Relaxed structures: P42/mnm ZnF2(100) on P41212 TeO2(101)

3 cells of ZnF2(100) on 1 of TeO2(101), with [010] along [010]; the film is strained by +2.0% and −4.5% in the plane and +1.7% along its normal. The learned potential PET-MAD placed the film on the substrate, for up to three pairs of terminations. DFT then relaxed up to 6 Å on each side of the interface, with the rest of the substrate held and the rest of the film rigid, and the same atoms of each slab alone.

The strained slab of P42/mnm ZnF2(100) alone (48 F and 24 Zn atoms), relaxed in r2SCAN+rVV10:
72
Lattice="4.7759 0 0 0 8.9761 0 0 0 32" pbc="T T F"
F 4.631 1.052 6.619
F 4.631 4.044 6.619
F 4.63 7.036 6.618
Zn 4.048 2.548 7.654
Zn 4.048 5.54 7.655
Zn 4.047 8.532 7.655
F 2.961 1.051 8.541
F 2.961 4.044 8.541
F 2.961 7.035 8.542
F 0.631 2.548 9.139
F 0.631 5.541 9.137
F 0.631 8.532 9.137
Zn 1.628 4.046 10.05
Zn 1.628 1.054 10.05
Zn 1.628 7.038 10.05
F 2.593 2.55 10.987
F 2.593 5.541 10.987
F 2.594 8.533 10.987
F 0.199 1.052 11.488
F 0.199 4.044 11.487
F 0.198 7.036 11.487
Zn 4.023 2.549 12.433
Zn 4.023 5.541 12.433
Zn 4.023 8.533 12.433
F 3.094 1.056 13.404
F 3.094 4.048 13.404
F 3.094 7.04 13.404
F 0.708 2.553 13.842
F 0.708 5.545 13.842
F 0.708 8.537 13.842
Zn 1.633 1.053 14.814
Zn 1.633 4.045 14.814
Zn 1.633 7.037 14.814
F 2.558 2.544 15.787
F 2.558 5.536 15.787
F 2.558 8.528 15.787
F 0.17 1.047 16.221
F 0.17 4.039 16.221
F 0.17 7.031 16.221
Zn 4.023 2.549 17.195
Zn 4.023 5.541 17.195
Zn 4.023 8.533 17.195
F 3.094 1.056 18.165
F 3.094 4.048 18.165
F 3.094 7.04 18.165
F 0.708 2.553 18.603
F 0.708 5.545 18.603
F 0.708 8.537 18.603
Zn 1.633 1.053 19.575
Zn 1.633 4.045 19.575
Zn 1.633 7.037 19.575
F 2.585 2.547 20.521
F 2.585 5.539 20.521
F 2.585 8.531 20.521
F 0.203 1.052 21.021
F 0.203 4.044 21.021
F 0.203 7.036 21.021
Zn 4.015 2.549 21.959
Zn 4.015 5.541 21.959
Zn 4.015 8.533 21.959
F 3.017 1.053 22.865
F 3.017 4.045 22.865
F 3.017 7.037 22.865
F 0.571 2.547 23.47
F 0.571 5.539 23.47
F 0.571 8.531 23.47
Zn 1.662 1.05 24.352
Zn 1.662 4.043 24.352
Zn 1.662 7.035 24.352
F 2.258 2.547 25.382
F 2.258 5.539 25.382
F 2.258 8.531 25.382
